Relaxed point defects in MgTi2O5 (Cmcm)

Each is one defect in a periodic cell, named by the atoms that it adds and removes. Nearby atoms may have rearranged, and its site needn't be the most stable one. Unless it was free, the lattice is the bulk crystal's, which may come from another functional.

Co in place of one Mg atom (CoMg9O50Ti20, charge +1, atomic moments summing to 3.9 μB), loosely relaxed in r2SCAN:
80
Lattice="0 -9.7247 0 0 0 10.0147 -9.3217 -4.8624 0" pbc="T T T"
O -9.32 -11.558 0.635
Ti -7.444 -11.008 0.635
O -7.456 -6.675 0.624
Ti -1.868 -6.145 0.634
O -1.862 -1.814 0.624
O -5.609 -11.537 0.665
Ti -3.727 -11.022 0.684
O -3.709 -6.675 0.667
Ti -9.316 -6.184 0.675
Ti -5.584 -6.159 0.684
O -7.453 -9.269 1.128
O -3.712 -9.27 1.134
O -5.608 -4.408 1.134
O -1.868 -4.407 1.128
O 0 -9.248 1.183
Co -9.319 -12.725 2.476
O -7.543 -11.886 2.51
Mg -7.45 -7.824 2.502
Mg -3.71 -7.828 2.503
O -9.32 -6.964 2.491
O -5.59 -6.985 2.5
O -1.773 -7.025 2.511
Mg -5.608 -2.966 2.503
Mg -1.867 -2.963 2.501
O -3.727 -2.123 2.5
O -9.32 -14.11 3.827
O -7.474 -9.27 3.873
O -3.723 -9.271 3.873
O -5.6 -4.408 3.873
O -1.849 -4.408 3.873
O -5.606 -11.537 4.34
Ti -3.727 -11.023 4.325
O -3.711 -6.675 4.34
Ti -9.316 -6.162 4.337
Ti -5.585 -6.161 4.325
O -9.319 -11.557 4.388
Ti -7.447 -11.013 4.363
O -7.46 -6.679 4.368
Ti -1.864 -6.151 4.363
O -1.857 -1.817 4.367
O -7.454 -12.766 5.64
O -5.593 -7.903 5.622
O -1.865 -7.904 5.64
O -3.727 -3.041 5.622
O 0 -3.028 5.627
Ti -7.457 -8.423 5.671
Ti -3.733 -8.439 5.676
Ti -0.002 -8.399 5.679
Ti -5.592 -3.577 5.676
Ti -1.868 -3.56 5.67
O -7.455 -10.179 6.144
O -3.738 -10.187 6.133
O -9.32 -5.302 6.109
O -5.577 -5.325 6.134
O -1.86 -5.317 6.144
O -9.32 -12.467 7.506
O -5.588 -12.482 7.51
Mg -7.441 -11.628 7.512
Mg -3.734 -11.63 7.507
O -7.461 -7.607 7.512
O -3.732 -7.62 7.509
Mg -5.587 -6.769 7.508
Mg -1.879 -6.766 7.513
O -1.86 -2.744 7.513
Mg 0.001 -1.879 7.504
O -7.478 -10.174 8.883
O -3.749 -10.189 8.882
O -9.321 -5.301 8.905
O -5.569 -5.327 8.882
O -1.839 -5.311 8.884
Ti -7.452 -8.404 9.34
Ti -3.73 -8.444 9.341
Ti -0.003 -8.408 9.327
Ti -5.598 -3.581 9.34
Ti -1.875 -3.54 9.339
O -7.459 -12.769 9.377
O -5.585 -7.905 9.398
O -1.862 -7.907 9.375
O -3.736 -3.043 9.399
O 0.001 -3.018 9.41

Co in place of one Mg atom (CoMg9O50Ti20, charge +3, atomic moments summing to 1.9 μB), loosely relaxed in r2SCAN:
80
Lattice="0 -9.7247 0 0 0 10.0147 -9.3217 -4.8624 0" pbc="T T T"
Ti -7.42 -10.998 0.629
O -7.465 -6.668 0.632
Ti -1.89 -6.137 0.628
O -1.852 -1.81 0.631
O -5.618 -11.53 0.713
Ti -3.732 -11.026 0.689
O -3.699 -6.669 0.714
Ti -9.317 -6.201 0.673
Ti -5.579 -6.163 0.689
O -9.319 -11.554 0.863
O -7.441 -9.267 1.136
O -3.732 -9.278 1.119
O -5.589 -4.416 1.118
O -1.883 -4.407 1.136
O -9.318 -13.995 1.226
O -7.555 -12.1 2.503
Mg -3.757 -7.881 2.502
Mg -7.446 -7.825 2.502
Co -0.001 -7.837 2.502
O -1.763 -7.242 2.5
O -5.608 -6.983 2.502
Mg -5.563 -3.018 2.501
Mg -1.873 -2.964 2.502
O -3.711 -2.12 2.502
O 0.001 -2.066 2.503
O -9.32 -13.993 3.778
O -7.438 -9.268 3.87
O -3.732 -9.278 3.885
O -5.588 -4.415 3.883
O -1.885 -4.407 3.868
O 0.001 -6.691 4.136
O -5.618 -11.531 4.292
Ti -3.732 -11.026 4.314
O -3.7 -6.67 4.289
Ti -9.316 -6.204 4.332
Ti -5.58 -6.161 4.314
Ti -7.421 -11.002 4.371
O -7.465 -6.666 4.373
Ti -1.892 -6.136 4.376
O -1.853 -1.81 4.374
O -7.475 -12.741 5.606
O -5.585 -7.907 5.623
O -1.846 -7.879 5.61
O -9.321 -7.843 5.571
O -3.735 -3.046 5.621
Ti -3.727 -8.458 5.684
Ti -7.448 -8.402 5.665
Ti -0.002 -8.376 5.691
Ti -5.599 -3.596 5.684
Ti -1.877 -3.538 5.666
O -7.523 -10.186 6.115
O -3.736 -10.196 6.137
O -5.58 -5.333 6.137
O -1.794 -5.324 6.117
O 0 -0.407 6.068
O -9.319 -12.457 7.509
O -5.61 -12.49 7.508
Mg -7.445 -11.612 7.507
Mg -3.74 -11.638 7.51
O -7.477 -7.624 7.51
O -3.711 -7.627 7.509
Mg -5.581 -6.777 7.509
Mg -1.875 -6.752 7.509
Mg -9.32 -6.708 7.51
O -1.842 -2.761 7.509
O -7.52 -10.186 8.9
O -3.736 -10.195 8.882
O -5.579 -5.332 8.881
O -1.795 -5.324 8.9
O 0 -0.407 8.951
Ti -3.727 -8.457 9.334
Ti -0.001 -8.374 9.327
Ti -5.598 -3.595 9.333
O -7.473 -12.74 9.409
Ti -7.449 -8.402 9.352
O -5.586 -7.906 9.396
O -1.846 -7.879 9.409
O -9.321 -7.844 9.445
Ti -1.876 -3.539 9.352
O -3.735 -3.045 9.396

Co in place of one Mg atom (CoMg9O50Ti20, charge -1, atomic moments summing to 2 μB), loosely relaxed in r2SCAN:
80
Lattice="0 -9.7247 0 0 0 10.0147 -9.3217 -4.8624 0" pbc="T T T"
O -9.316 -11.516 0.589
O -5.593 -11.546 0.63
O -7.453 -6.676 0.633
O -3.722 -6.682 0.638
O -1.862 -1.813 0.632
Ti -7.454 -11.019 0.661
Ti -3.723 -11.021 0.67
Ti -9.315 -6.171 0.664
Ti -5.586 -6.159 0.664
Ti -1.857 -6.161 0.663
O -9.319 -14.13 1.124
O -7.458 -9.268 1.133
O -3.731 -9.269 1.138
O -5.59 -4.406 1.136
O -1.864 -4.407 1.132
Co -9.319 -12.738 2.503
O -7.467 -11.834 2.502
Mg -7.451 -7.815 2.501
Mg -3.728 -7.819 2.502
O -9.318 -6.983 2.503
O -5.589 -6.985 2.503
O -1.845 -6.973 2.5
Mg -5.588 -2.959 2.502
Mg -1.863 -2.954 2.501
O -3.728 -2.124 2.5
O -9.318 -14.13 3.882
O -7.454 -9.268 3.869
O -3.729 -9.269 3.867
O -5.59 -4.407 3.866
O -1.86 -4.406 3.87
Ti -7.452 -11.021 4.339
Ti -3.723 -11.021 4.337
Ti -9.314 -6.172 4.34
Ti -5.586 -6.159 4.334
Ti -1.856 -6.159 4.344
O -9.319 -11.516 4.411
O -5.593 -11.545 4.371
O -7.453 -6.677 4.372
O -3.722 -6.683 4.369
O -1.863 -1.815 4.371
O -7.458 -12.768 5.635
O -5.595 -7.908 5.639
O -1.865 -7.907 5.635
O -0.001 -3.054 5.631
O -3.727 -3.042 5.637
Ti -7.457 -8.427 5.672
Ti -3.733 -8.426 5.672
Ti -0.004 -8.427 5.691
Ti -5.596 -3.564 5.675
Ti -1.871 -3.566 5.675
O -7.447 -10.176 6.146
O -3.726 -10.181 6.141
O -5.593 -5.317 6.141
O -1.874 -5.316 6.146
O -0.002 -0.458 6.143
O -5.592 -12.467 7.508
Mg -7.452 -11.628 7.509
Mg -3.727 -11.631 7.511
O -7.462 -7.602 7.509
O -3.731 -7.606 7.509
O 0 -7.589 7.509
Mg -5.596 -6.769 7.507
Mg -1.871 -6.769 7.509
O -1.862 -2.741 7.508
Mg -0.002 -1.909 7.511
O -7.446 -10.175 8.872
O -3.724 -10.18 8.878
O -9.32 -5.318 8.877
O -5.593 -5.318 8.876
O -1.875 -5.315 8.87
Ti -7.459 -8.425 9.344
Ti -3.732 -8.426 9.345
Ti -0.003 -8.424 9.327
Ti -5.596 -3.563 9.346
Ti -1.871 -3.567 9.344
O -7.458 -12.769 9.381
O -5.595 -7.904 9.379
O -1.866 -7.905 9.383
O 0 -3.056 9.384
O -3.726 -3.044 9.382

Co in place of one Mg atom (CoMg9O50Ti20, atomic moments summing to 2.9 μB), relaxed in r2SCAN:
80
Lattice="0 -9.7247 0 0 0 10.0147 -9.3217 -4.8624 0" pbc="T T T"
O -9.32 -11.521 0.58
O -5.599 -11.544 0.638
O -7.452 -6.676 0.622
O -3.719 -6.682 0.639
O -1.865 -1.813 0.624
Ti -7.459 -11.015 0.662
Ti -3.729 -11.024 0.673
Ti -9.316 -6.166 0.671
Ti -5.582 -6.16 0.673
Ti -1.852 -6.154 0.662
O -9.319 -14.124 1.122
O -7.457 -9.265 1.133
O -3.724 -9.27 1.133
O -5.598 -4.407 1.133
O -1.863 -4.404 1.132
Co -9.32 -12.729 2.5
O -7.476 -11.834 2.507
Mg -7.457 -7.819 2.503
Mg -3.723 -7.82 2.5
O -9.319 -6.97 2.496
O -5.593 -6.98 2.5
O -1.841 -6.972 2.507
Mg -5.594 -2.957 2.5
Mg -1.86 -2.958 2.503
O -3.724 -2.119 2.5
O -9.32 -14.122 3.878
O -7.468 -9.267 3.875
O -3.73 -9.269 3.869
O -5.592 -4.406 3.869
O -1.854 -4.405 3.874
Ti -7.459 -11.024 4.334
Ti -3.725 -11.022 4.332
Ti -9.316 -6.155 4.341
Ti -5.586 -6.159 4.332
Ti -1.853 -6.162 4.335
O -9.319 -11.523 4.436
O -5.595 -11.544 4.365
O -7.455 -6.674 4.373
O -3.723 -6.682 4.366
O -1.861 -1.812 4.372
O -7.452 -12.772 5.635
O -5.594 -7.904 5.629
O -1.868 -7.91 5.634
O -3.726 -3.042 5.629
O 0 -3.048 5.638
Ti -7.459 -8.433 5.674
Ti -3.734 -8.431 5.674
Ti -0.002 -8.418 5.69
Ti -5.592 -3.569 5.673
Ti -1.867 -3.572 5.673
O -7.436 -10.178 6.144
O -3.73 -10.183 6.137
O -9.319 -5.316 6.139
O -5.585 -5.32 6.137
O -1.882 -5.317 6.144
O -5.588 -12.476 7.508
Mg -7.448 -11.629 7.509
Mg -3.728 -11.63 7.508
O -7.456 -7.609 7.514
O -3.733 -7.615 7.507
O 0.001 -7.598 7.505
Mg -5.592 -6.768 7.509
Mg -1.873 -6.768 7.51
O -1.864 -2.747 7.514
Mg 0.001 -1.907 7.507
O -7.449 -10.179 8.877
O -3.737 -10.183 8.88
O -5.58 -5.32 8.88
O -1.87 -5.317 8.878
O 0.001 -0.455 8.876
Ti -7.458 -8.425 9.343
Ti -3.733 -8.433 9.343
Ti -0.003 -8.428 9.332
Ti -5.595 -3.57 9.342
Ti -1.87 -3.562 9.342
O -7.456 -12.772 9.376
O -5.59 -7.906 9.39
O -1.866 -7.91 9.376
O -3.731 -3.043 9.391
O 0 -3.045 9.393

Co in place of one Mg atom (CoMg9O50Ti20, charge +2, atomic moments summing to 1 μB), loosely relaxed in r2SCAN:
80
Lattice="0 -9.7247 0 0 0 10.0147 -9.3217 -4.8624 0" pbc="T T T"
Ti -7.424 -11.011 0.649
O -7.464 -6.668 0.631
Ti -1.889 -6.147 0.649
O -1.853 -1.808 0.631
O -5.608 -11.533 0.691
Ti -3.723 -11.026 0.684
O -3.708 -6.671 0.691
Ti -9.316 -6.155 0.692
Ti -5.588 -6.162 0.684
O -9.319 -11.567 0.865
O -7.427 -9.272 1.14
O -3.732 -9.276 1.121
O -5.588 -4.414 1.121
O -1.896 -4.41 1.14
O -9.319 -14.027 1.205
Co -9.319 -12.677 2.501
O -7.528 -12.042 2.503
Mg -3.747 -7.869 2.501
Mg -7.452 -7.824 2.503
O -1.788 -7.178 2.503
O -5.605 -6.983 2.502
O -9.32 -6.939 2.498
Mg -5.57 -3.006 2.5
Mg -1.866 -2.962 2.503
O -3.712 -2.119 2.502
O -9.319 -14.031 3.789
O -7.437 -9.274 3.867
O -3.734 -9.275 3.881
O -5.587 -4.413 3.881
O -1.887 -4.412 3.866
O -9.319 -11.577 4.147
O -5.607 -11.531 4.312
Ti -3.721 -11.024 4.319
O -3.71 -6.669 4.311
Ti -5.591 -6.161 4.319
Ti -9.317 -6.143 4.313
Ti -7.422 -11.017 4.354
O -7.467 -6.667 4.37
Ti -1.891 -6.153 4.354
O -1.85 -1.807 4.37
O -7.468 -12.743 5.615
O -5.593 -7.906 5.625
O -1.853 -7.88 5.616
O -3.728 -3.045 5.623
O 0.001 -2.993 5.588
Ti -7.466 -8.413 5.663
Ti -3.729 -8.447 5.682
Ti -0.002 -8.391 5.677
Ti -5.596 -3.585 5.682
Ti -1.86 -3.55 5.663
O -7.532 -10.19 6.115
O -3.729 -10.189 6.139
O -5.588 -5.326 6.14
O -1.783 -5.327 6.115
O 0 -0.418 6.087
O -9.32 -12.471 7.504
O -5.603 -12.481 7.508
Mg -7.457 -11.618 7.51
Mg -3.732 -11.638 7.509
O -7.473 -7.625 7.512
O -3.718 -7.618 7.508
Mg -5.589 -6.777 7.509
Mg -1.863 -6.757 7.51
Mg -9.32 -6.726 7.508
O -1.847 -2.763 7.512
O -7.537 -10.188 8.904
O -3.731 -10.189 8.879
O -5.587 -5.326 8.878
O -1.778 -5.325 8.903
O 0 -0.419 8.928
Ti -3.727 -8.447 9.336
Ti -0.003 -8.398 9.343
Ti -5.6 -3.585 9.335
O -7.471 -12.741 9.399
Ti -7.463 -8.41 9.354
O -5.59 -7.908 9.392
O -1.851 -7.878 9.398
Ti -1.863 -3.546 9.353
O -3.731 -3.046 9.393
O 0.001 -2.99 9.443

Co in place of one Mg atom (CoMg9O50Ti20, charge +3, atomic moments summing to 1.9 μB), relaxed in HSE06:
80
Lattice="0 -9.7247 0 0 0 10.0147 -9.3217 -4.8624 0" pbc="T T T"
Ti -7.412 -10.997 0.63
O -7.469 -6.673 0.627
Ti -1.9 -6.135 0.628
O -1.85 -1.814 0.626
O -5.617 -11.53 0.707
Ti -3.729 -11.022 0.692
O -3.701 -6.669 0.709
Ti -9.316 -6.205 0.677
Ti -5.582 -6.16 0.692
O -9.32 -11.559 0.872
O -7.433 -9.279 1.129
O -3.73 -9.288 1.111
O -5.589 -4.426 1.11
O -1.89 -4.418 1.129
O -9.318 -13.986 1.231
O -7.559 -12.089 2.502
Mg -3.759 -7.892 2.502
Mg -7.444 -7.837 2.502
Co -0.001 -7.84 2.502
O -1.758 -7.23 2.5
O -5.61 -6.974 2.502
O -9.321 -6.918 2.503
Mg -5.559 -3.029 2.501
Mg -1.875 -2.975 2.502
O -3.708 -2.11 2.502
O -9.319 -13.984 3.773
O -7.431 -9.279 3.877
O -3.73 -9.288 3.892
O -5.588 -4.425 3.891
O -1.89 -4.417 3.875
O 0.001 -6.696 4.129
O -5.616 -11.531 4.297
Ti -3.728 -11.023 4.311
O -3.701 -6.669 4.294
Ti -9.315 -6.207 4.327
Ti -5.582 -6.158 4.312
Ti -7.412 -11.001 4.371
O -7.468 -6.671 4.377
Ti -1.901 -6.134 4.375
O -1.85 -1.814 4.379
O -7.474 -12.737 5.606
O -5.587 -7.907 5.619
O -1.845 -7.874 5.609
O -9.32 -7.835 5.56
O -3.733 -3.045 5.617
Ti -3.726 -8.46 5.688
Ti -7.446 -8.404 5.664
Ti -0.001 -8.377 5.689
Ti -5.6 -3.599 5.688
Ti -1.88 -3.54 5.665
O -7.514 -10.18 6.104
O -3.732 -10.185 6.13
O -5.586 -5.323 6.131
O -1.805 -5.317 6.106
O 0 -0.397 6.053
O -9.32 -12.476 7.509
O -5.607 -12.498 7.508
Mg -7.445 -11.607 7.508
Mg -3.739 -11.631 7.509
O -7.482 -7.637 7.51
O -3.713 -7.635 7.509
Mg -5.583 -6.77 7.51
Mg -9.32 -6.698 7.51
Mg -1.876 -6.746 7.509
O -1.839 -2.774 7.509
O -7.511 -10.181 8.911
O -3.732 -10.185 8.888
O -5.586 -5.322 8.888
O -1.805 -5.318 8.911
O 0 -0.396 8.966
Ti -3.727 -8.459 9.33
Ti -0.002 -8.376 9.329
Ti -5.599 -3.598 9.329
O -7.474 -12.736 9.41
Ti -7.447 -8.406 9.353
O -5.587 -7.906 9.401
O -1.845 -7.874 9.41
Ti -1.879 -3.541 9.353
O -3.732 -3.045 9.4
O -9.32 -7.836 9.457

Co in place of one Mg atom (CoMg9O50Ti20, charge +2, atomic moments summing to 1 μB), loosely relaxed in HSE06:
80
Lattice="0 -9.7247 0 0 0 10.0147 -9.3217 -4.8624 0" pbc="T T T"
O -7.469 -6.668 0.625
O -1.85 -1.808 0.625
O -5.608 -11.534 0.685
Ti -7.418 -11.011 0.653
Ti -3.721 -11.022 0.684
O -3.71 -6.672 0.685
Ti -9.317 -6.153 0.695
Ti -5.59 -6.16 0.685
Ti -1.895 -6.148 0.653
O -9.32 -11.576 0.872
O -7.429 -9.284 1.132
O -3.727 -9.284 1.112
O -5.592 -4.423 1.113
O -1.892 -4.422 1.133
O -9.319 -14.027 1.199
Co -9.321 -12.681 2.501
O -7.538 -12.037 2.504
Mg -3.744 -7.877 2.501
Mg -7.449 -7.831 2.502
O -1.779 -7.175 2.503
O -5.603 -6.972 2.502
O -9.32 -6.928 2.498
Mg -5.575 -3.014 2.502
Mg -1.869 -2.969 2.502
O -3.715 -2.11 2.502
O -9.319 -14.03 3.799
O -7.437 -9.284 3.872
O -3.729 -9.284 3.891
O -5.591 -4.423 3.891
O -1.885 -4.422 3.872
O -9.32 -11.583 4.139
O -5.608 -11.532 4.319
Ti -3.72 -11.022 4.318
O -3.711 -6.67 4.318
Ti -5.592 -6.16 4.318
Ti -9.317 -6.142 4.309
Ti -7.417 -11.013 4.352
O -7.472 -6.667 4.374
Ti -1.897 -6.151 4.352
O -1.847 -1.808 4.374
O -7.469 -12.739 5.609
O -9.32 -7.854 5.579
O -5.592 -7.906 5.619
O -1.849 -7.876 5.61
O -3.726 -3.044 5.617
Ti -7.463 -8.415 5.661
Ti -3.73 -8.449 5.685
Ti -0.001 -8.393 5.68
Ti -5.595 -3.586 5.686
Ti -1.862 -3.553 5.662
O -7.528 -10.182 6.104
O -3.725 -10.179 6.131
O -5.592 -5.316 6.131
O -1.788 -5.32 6.103
O 0 -0.407 6.076
O -5.603 -12.488 7.509
Mg -7.456 -11.61 7.511
Mg -3.729 -11.632 7.508
O -7.478 -7.639 7.511
O -3.717 -7.625 7.508
O 0.001 -7.619 7.506
Mg -5.592 -6.771 7.509
Mg -1.865 -6.748 7.511
O -1.843 -2.777 7.511
Mg 0.001 -1.855 7.506
O -7.532 -10.181 8.917
O -3.727 -10.179 8.886
O -5.592 -5.317 8.887
O -1.785 -5.318 8.917
O -0.001 -0.41 8.938
Ti -3.729 -8.45 9.333
Ti -0.001 -8.401 9.342
Ti -5.597 -3.587 9.333
O -7.471 -12.739 9.406
Ti -7.459 -8.411 9.354
O -9.32 -7.851 9.447
O -5.589 -7.906 9.398
O -1.847 -7.876 9.404
Ti -1.866 -3.548 9.353
O -3.73 -3.044 9.4

Co in place of one Mg atom (CoMg9O50Ti20, charge +1, atomic moments summing to 3.9 μB), loosely relaxed in HSE06:
80
Lattice="0 -9.7247 0 0 0 10.0147 -9.3217 -4.8624 0" pbc="T T T"
O -9.32 -11.569 0.64
Ti -7.444 -11.005 0.638
O -7.458 -6.677 0.62
Ti -1.867 -6.142 0.637
O -1.861 -1.816 0.62
O -5.61 -11.537 0.661
Ti -3.727 -11.021 0.684
O -3.708 -6.675 0.663
Ti -9.316 -6.175 0.679
Ti -5.583 -6.158 0.684
O -7.456 -9.279 1.124
O -3.711 -9.281 1.123
O -5.607 -4.418 1.124
O -1.864 -4.418 1.124
O 0 -9.246 1.176
Co -9.32 -12.723 2.479
O -7.546 -11.89 2.507
Mg -7.452 -7.833 2.503
Mg -3.711 -7.838 2.502
O -9.32 -6.953 2.494
O -5.593 -6.975 2.501
O -1.771 -7.026 2.507
Mg -5.605 -2.975 2.502
Mg -1.865 -2.971 2.503
O -3.724 -2.112 2.5
O -9.32 -14.108 3.83
O -7.467 -9.281 3.882
O -3.719 -9.281 3.88
O -5.601 -4.418 3.88
O -1.854 -4.418 3.882
O -5.607 -11.538 4.343
Ti -3.726 -11.021 4.322
O -3.711 -6.676 4.343
Ti -9.317 -6.158 4.332
Ti -5.585 -6.159 4.322
O -9.32 -11.567 4.38
Ti -7.446 -11.012 4.361
O -7.462 -6.677 4.374
Ti -1.865 -6.15 4.362
O -1.857 -1.816 4.374
O -7.454 -12.765 5.634
O -9.321 -7.881 5.618
O -5.593 -7.903 5.616
O -1.865 -7.903 5.634
O -3.727 -3.041 5.616
Ti -7.459 -8.421 5.672
Ti -3.733 -8.442 5.678
Ti -0.002 -8.4 5.682
Ti -5.593 -3.581 5.677
Ti -1.867 -3.559 5.672
O -7.462 -10.17 6.132
O -3.739 -10.178 6.126
O -5.579 -5.316 6.126
O -1.855 -5.308 6.132
O 0.001 -0.429 6.099
O -5.588 -12.491 7.509
Mg -7.442 -11.621 7.51
Mg -3.734 -11.622 7.508
O -7.461 -7.619 7.514
O -3.733 -7.629 7.508
O 0.001 -7.615 7.507
Mg -5.587 -6.761 7.508
Mg -1.879 -6.759 7.51
O -1.86 -2.756 7.514
Mg 0 -1.87 7.508
O -7.473 -10.168 8.891
O -3.746 -10.179 8.89
O -5.573 -5.317 8.891
O -1.845 -5.306 8.891
O 0.001 -0.428 8.916
Ti -7.455 -8.411 9.343
Ti -3.731 -8.446 9.338
Ti -0.003 -8.406 9.325
Ti -5.596 -3.583 9.338
Ti -1.872 -3.547 9.342
O -7.456 -12.766 9.38
O -9.32 -7.875 9.417
O -5.588 -7.905 9.404
O -1.863 -7.904 9.379
O -3.731 -3.043 9.405

Co in place of one Mg atom (CoMg9O50Ti20, atomic moments summing to 2.9 μB), loosely relaxed in HSE06:
80
Lattice="0 -9.7247 0 0 0 10.0147 -9.3217 -4.8624 0" pbc="T T T"
O -9.32 -11.523 0.572
O -5.596 -11.544 0.632
O -7.455 -6.679 0.617
O -3.722 -6.681 0.632
O -1.863 -1.816 0.618
Ti -7.459 -11.016 0.662
Ti -3.724 -11.022 0.674
Ti -9.316 -6.162 0.668
Ti -5.585 -6.159 0.674
Ti -1.851 -6.152 0.662
O -9.32 -14.136 1.108
O -7.458 -9.276 1.121
O -3.722 -9.279 1.124
O -5.598 -4.417 1.125
O -1.86 -4.412 1.122
Co -9.32 -12.728 2.5
O -7.469 -11.814 2.506
Mg -7.456 -7.828 2.503
Mg -3.722 -7.827 2.501
O -9.318 -6.961 2.496
O -5.592 -6.971 2.501
O -1.849 -6.952 2.506
Mg -5.596 -2.964 2.502
Mg -1.859 -2.965 2.503
O -3.725 -2.109 2.501
O -9.321 -14.134 3.892
O -7.467 -9.277 3.884
O -3.727 -9.278 3.879
O -5.593 -4.416 3.88
O -1.853 -4.414 3.884
Ti -7.457 -11.022 4.335
Ti -3.723 -11.019 4.332
Ti -9.318 -6.153 4.341
Ti -5.589 -6.159 4.332
Ti -1.854 -6.161 4.334
O -9.32 -11.524 4.443
O -5.593 -11.543 4.374
O -7.459 -6.678 4.379
O -3.726 -6.681 4.374
O -1.861 -1.814 4.379
O -7.453 -12.772 5.632
O -9.32 -7.908 5.631
O -5.592 -7.905 5.623
O -1.866 -7.909 5.631
O -3.727 -3.042 5.624
Ti -7.458 -8.435 5.677
Ti -3.732 -8.432 5.676
Ti -0.002 -8.425 5.691
Ti -5.595 -3.569 5.676
Ti -1.868 -3.572 5.676
O -7.437 -10.17 6.135
O -3.729 -10.173 6.129
O -9.32 -5.311 6.132
O -5.588 -5.311 6.128
O -1.881 -5.307 6.135
O -5.588 -12.485 7.509
Mg -7.449 -11.621 7.511
Mg -3.729 -11.622 7.508
O -7.456 -7.617 7.512
O -3.732 -7.623 7.508
O 0 -7.611 7.504
Mg -5.592 -6.76 7.508
Mg -1.872 -6.759 7.511
O -1.865 -2.756 7.513
Mg 0 -1.901 7.507
O -7.445 -10.168 8.887
O -3.735 -10.175 8.889
O -5.583 -5.313 8.889
O -1.875 -5.306 8.887
O 0.001 -0.449 8.881
Ti -7.456 -8.425 9.338
Ti -3.729 -8.435 9.341
Ti -0.002 -8.433 9.329
Ti -5.597 -3.573 9.341
Ti -1.87 -3.563 9.339
O -7.455 -12.774 9.381
O -9.32 -7.905 9.396
O -5.587 -7.905 9.395
O -1.864 -7.911 9.382
O -3.731 -3.043 9.396

Co in place of one Mg atom (CoMg9O50Ti20, charge -1), relaxed in HSE06:
80
Lattice="0 -9.7247 0 0 0 10.0147 -9.3217 -4.8624 0" pbc="T T T"
O -5.588 -11.553 0.62
O -9.319 -11.53 0.576
O -7.446 -6.679 0.613
O -3.732 -6.689 0.621
O -1.873 -1.817 0.614
Ti -7.453 -11.005 0.679
Ti -3.724 -11.024 0.666
Ti -5.589 -6.161 0.666
Ti -9.317 -6.14 0.681
Ti -1.859 -6.143 0.682
O -9.319 -14.166 1.092
O -7.427 -9.257 1.118
O -3.738 -9.281 1.126
O -5.584 -4.419 1.127
O -1.892 -4.394 1.118
O -7.412 -11.757 2.504
Mg -7.459 -7.82 2.504
Mg -3.733 -7.837 2.504
O -9.32 -6.996 2.504
O -5.593 -6.969 2.504
O -1.908 -6.9 2.504
Co 0 -6.838 2.504
Mg -5.587 -2.973 2.504
Mg -1.859 -2.957 2.505
O -3.727 -2.106 2.504
O -7.428 -9.257 3.891
O -3.738 -9.281 3.882
O 0.001 -9.303 3.915
O -5.585 -4.419 3.882
O -1.893 -4.394 3.891
Ti -7.454 -11.005 4.329
Ti -3.724 -11.024 4.343
Ti -5.59 -6.161 4.343
Ti -9.318 -6.139 4.327
Ti -1.86 -6.144 4.328
O -5.588 -11.553 4.389
O -9.32 -11.53 4.432
O -7.447 -6.679 4.395
O -3.732 -6.689 4.387
O -1.873 -1.817 4.394
O -7.456 -12.782 5.626
O -5.585 -7.903 5.641
O -1.865 -7.918 5.623
O -3.735 -3.041 5.642
Ti -0.004 -8.476 5.655
Ti -7.459 -8.434 5.684
Ti -3.724 -8.428 5.679
Ti -5.604 -3.566 5.679
Ti -1.868 -3.573 5.684
O 0.001 -3.085 5.652
O -7.445 -10.174 6.141
O -3.727 -10.171 6.137
O -5.591 -5.309 6.137
O -1.875 -5.311 6.14
O 0.001 -0.479 6.154
O -5.602 -12.48 7.511
Mg -7.479 -11.64 7.511
Mg -3.737 -11.626 7.512
O -7.446 -7.614 7.512
O -3.72 -7.619 7.511
O -0.001 -7.633 7.511
Mg -5.585 -6.763 7.511
Mg -1.844 -6.777 7.512
O -1.875 -2.752 7.512
Mg -0.001 -1.927 7.512
O -7.445 -10.174 8.882
O -3.727 -10.171 8.886
O -5.591 -5.309 8.886
O -1.875 -5.312 8.883
O -0.001 -0.478 8.869
Ti -7.459 -8.434 9.339
Ti -3.724 -8.428 9.344
Ti -5.604 -3.566 9.344
Ti -1.869 -3.573 9.339
O -7.456 -12.782 9.397
Ti -0.004 -8.475 9.368
O -5.585 -7.903 9.382
O -1.865 -7.918 9.4
O 0 -3.086 9.372
O -3.735 -3.041 9.381
